Relaxed structures from a DFT study of a regular O atom near the interface of amorphous Al2O3 on amorphous InGa3Zn2O8

They can include metastable forms and reference structures, such as a clean host or a free molecule. Learned potentials proposed many of the starting structures, and made any amorphous part.

A reaction's end (Al52Ga30HIn10O158Zn20, charge +1), relaxed in HSE06:
271
Lattice="11 0 0 0 11 0 0 0 25.3497" pbc="T T T"
Ga 8.383 3.879 0.211
O 7.86 9.345 0.198
In 2.512 3.838 0.343
O 0.254 9.889 0.266
Zn 7.472 0.263 0.685
Zn 3.599 0.671 0.662
Ga 5.532 5.074 0.843
O 5.897 7.123 0.751
Ga 9.561 9.068 0.923
O 3.697 5.439 1.017
Ga 3.166 7.22 0.988
O 5.768 3.104 1.151
O 8.887 5.45 1.171
In 10.885 6.147 1.214
O 1.382 7.704 1.193
O 9.014 2.821 1.59
O 0.32 0.961 1.719
O 2.949 2.298 1.671
Zn 10.966 2.87 1.667
O 3.268 10.156 1.81
Zn 1.407 9.828 1.881
O 6.244 0.324 2.205
O 8.935 10.507 2.156
O 9.798 7.779 2.342
O 0.707 4.504 2.371
Ga 6.038 2.082 2.619
Ga 5.674 7.27 2.585
O 3.922 7.741 2.633
O 5.991 5.424 2.672
Zn 8.309 6.382 2.846
Ga 10.234 0.394 3.127
Zn 8.714 3.641 3.272
O 7.162 7.935 3.355
Ga 2.827 2.08 3.466
Ga 3.856 10.022 3.516
In 7.256 10.002 3.515
O 0.342 9.855 3.584
O 7.281 2.439 3.924
O 4.656 2.576 3.852
Zn 4.796 4.642 3.905
O 0.957 6.777 3.898
Ga 10.687 8.097 3.949
Ga 1.267 4.88 4.096
O 2.816 0.434 4.193
Zn 2.82 7.195 4.215
O 9.999 1.853 4.278
O 8.697 5.193 4.334
O 5.396 9.884 4.468
O 1.793 3.047 4.581
O 3.15 5.314 4.675
H 6.153 7.483 5.005
O 2.978 8.952 4.972
O 8.61 10.693 4.954
Zn 1.55 10.347 5.114
Ga 8.292 1.533 5.222
O 5.223 7.329 5.236
Ga 5.463 2.49 5.569
O 5.905 4.301 5.606
O 9.985 8.033 5.616
O 0.521 4.737 5.834
Zn 10.693 2.943 5.873
Ga 4.561 8.965 6.025
O 6.633 1.206 6.141
In 7.818 4.947 6.248
Zn 4.787 5.86 6.423
O 8.757 2.865 6.505
In 2.412 3.889 6.559
Zn 10.734 6.376 6.597
In 9.095 9.587 6.711
O 0.551 10.314 6.702
O 4.045 2.498 6.754
O 4.509 10.53 7.046
O 7.051 9.199 7.201
Ga 6.304 10.858 7.408
O 0.946 2.489 7.453
O 9.182 5.748 7.481
O 1.305 7.112 7.49
O 3.59 5.139 7.736
O 6.286 6.048 7.653
Zn 1.481 0.606 7.809
O 4.184 8.116 7.792
Ga 0.832 8.793 7.815
O 8.825 0.264 8.096
Ga 4.441 1.957 8.461
In 8.039 2.229 8.502
O 10.084 8.88 8.49
O 6.121 1.202 8.724
Zn 2.856 6.742 8.707
Ga 3.845 9.842 8.725
In 6.156 7.854 8.788
O 3.142 0.795 8.932
O 2.008 9.611 8.911
O 7.125 4.022 9.023
Ga 5.453 4.869 8.962
Ga 0.362 2.769 9.23
Zn 8.786 5.15 9.254
O 9.639 3.239 9.53
O 5.486 9.732 9.636
O 0.244 0.902 9.705
O 4.488 3.347 9.655
O 1.609 3.985 9.835
Ga 9.592 10.952 9.795
Ga 9.477 7.938 9.944
O 4.854 6.334 9.968
O 7.763 7.332 9.973
Zn 1.92 0.112 10.412
O 10.051 6.265 10.381
Zn 6.302 0.266 10.587
O 8.221 1.027 10.572
O 2.091 6.962 10.623
Ga 3.08 3.381 10.834
O 9.792 9.499 11.005
In 0.738 5.445 11.172
O 2.991 9.825 11.33
O 2.445 1.797 11.551
In 9.147 2.597 11.683
Zn 7.855 6.322 11.757
Ga 4.456 6.381 11.778
Ga 2.209 8.307 11.911
O 10.979 3.563 11.988
O 3.563 4.693 12.047
O 5.33 1.038 12.081
O 8.215 4.46 12.153
O 6.093 6.916 12.422
Zn 3.706 0.149 12.553
O 10.32 1.111 12.846
Ga 1.101 1.57 12.851
Ga 9.869 9.11 12.862
O 3.507 7.482 12.981
O 8.513 7.855 12.964
O 0.646 8.338 13.005
O 0.633 5.66 13.285
Ga 6.203 1.87 13.427
O 1.997 0.084 13.525
O 8.046 2.118 13.624
Ga 6.758 8.249 13.553
O 6.008 3.678 13.685
Al 0.073 4.07 13.705
Al 7.838 4.093 13.842
Zn 4.135 4.151 13.777
O 6.578 10.041 13.787
O 1.31 2.879 14.084
Al 0.724 7.066 14.285
O 9.737 10.033 14.444
Ga 9.466 0.952 14.595
O 9.564 4.037 14.605
O 7.526 5.607 14.803
Al 3.765 7.5 14.829
O 4.236 5.713 15.024
O 5.539 1.363 15.126
O 5.801 7.617 15.098
O 3.406 9.306 15.084
Al 2.046 10.48 15.156
O 2.118 6.788 15.265
O 10.357 7.287 15.336
Al 6.505 10.847 15.323
O 3.33 3.438 15.506
Al 5.907 5.794 15.631
Al 8.799 6.498 15.746
O 8.095 0.381 15.91
O 10.575 1.91 15.892
Al 1.487 2.523 15.855
Al 2.589 5.132 15.891
O 2.33 0.969 16.042
Al 9.99 8.999 15.95
O 0.723 9.653 16.035
O 0.894 4.287 16.127
O 8.306 8.223 16.09
Al 4.831 2.705 16.171
Al 9.89 3.574 16.399
O 5.869 4.129 16.483
O 5.785 9.808 16.523
Al 6.636 8.216 16.736
Al 4.119 9.364 16.722
O 8.175 2.878 16.95
O 9.061 5.185 16.94
O 4.113 7.655 17.002
O 6.759 6.376 17.176
Al 7.394 4.422 17.356
Al 8.067 1.22 17.473
O 2.722 5.317 17.63
O 2.964 10.202 17.63
O 4.399 1.947 17.66
O 1.639 2.529 17.807
Al 1.215 9.617 17.764
Al 2.774 1.026 17.912
O 10.28 9.109 18.089
O 10.402 3.46 18.22
Al 1.268 4.346 18.227
Al 2.964 6.988 18.155
O 1.497 7.959 18.238
O 6.637 0.624 18.325
O 9.462 0.814 18.481
O 6.934 8.536 18.462
O 0.988 0.191 18.592
Al 0.027 1.802 18.553
O 0.216 5.734 18.587
Al 7.348 6.837 18.928
Al 9.567 5.057 18.951
Al 10.85 7.433 18.951
O 7.598 4.781 19.08
O 9.091 6.864 19.09
Al 5.232 1.553 19.199
Al 9.561 10.243 19.327
Al 6.478 10.069 19.363
O 3.503 0.927 19.661
O 4.832 9.351 19.663
O 3.569 6.813 19.784
O 1.975 4.245 20.031
O 6.048 2.914 20.122
O 6.07 6.448 20.104
O 8.061 10.063 20.207
O 0.572 1.871 20.265
Al 1.088 0.127 20.471
Al 6.251 4.7 20.499
O 5.823 0.463 20.615
Al 5.005 7.831 20.647
O 2.213 9.721 20.6
O 9.874 4.686 20.675
O 0.287 7.481 20.672
Al 3.878 10.47 20.662
Al 3.035 5.479 20.785
O 10.539 10.305 20.759
Al 1.42 3.032 21.206
O 4.469 4.613 21.402
Al 6.667 1.82 21.453
Al 0.158 5.796 21.504
Al 1.828 8.12 21.523
O 6.332 8.582 21.649
O 1.905 6.226 21.91
O 3.687 8.152 21.913
Al 7.709 9.553 21.864
O 8.339 2.317 21.969
O 7.28 4.852 22.013
Al 8.964 4.177 22.128
O 2.784 2.423 22.233
O 1.106 0.363 22.274
O 0.531 3.961 22.377
O 4.008 10.906 22.471
Al 4.228 3.362 22.631
Al 10.721 10.157 22.565
O 9.198 9.044 22.69
O 5.713 2.42 22.826
O 9.933 6 22.776
O 7.204 0.052 22.855
Al 2.575 0.801 23.028
O 0.887 8.796 23.03
Al 8.519 1.312 23.445
Al 6.668 5.734 23.418
Al 9.366 7.456 23.488
Al 4.26 7.879 23.519
Al 5.47 10.751 23.49
O 5.111 6.39 23.587
O 10.036 0.464 23.855
O 9.33 3.757 23.93
O 7.696 7.08 23.942
Al 0.089 3.983 24.037
O 5.43 9.108 24.17
O 4.125 3.447 24.398
O 2.153 0.549 24.692
Al 5.783 2.52 24.72
O 2.906 7.99 24.662
O 6.718 4.517 24.781
Al 1.064 8.388 24.772
O 5.186 0.803 24.884
O 7.592 1.867 24.856
Al 6.712 8.163 24.944
O 0.965 5.148 25.018
O 10.301 7.695 24.983
O 0.577 2.604 25.057
Al 0.426 0.754 25.182
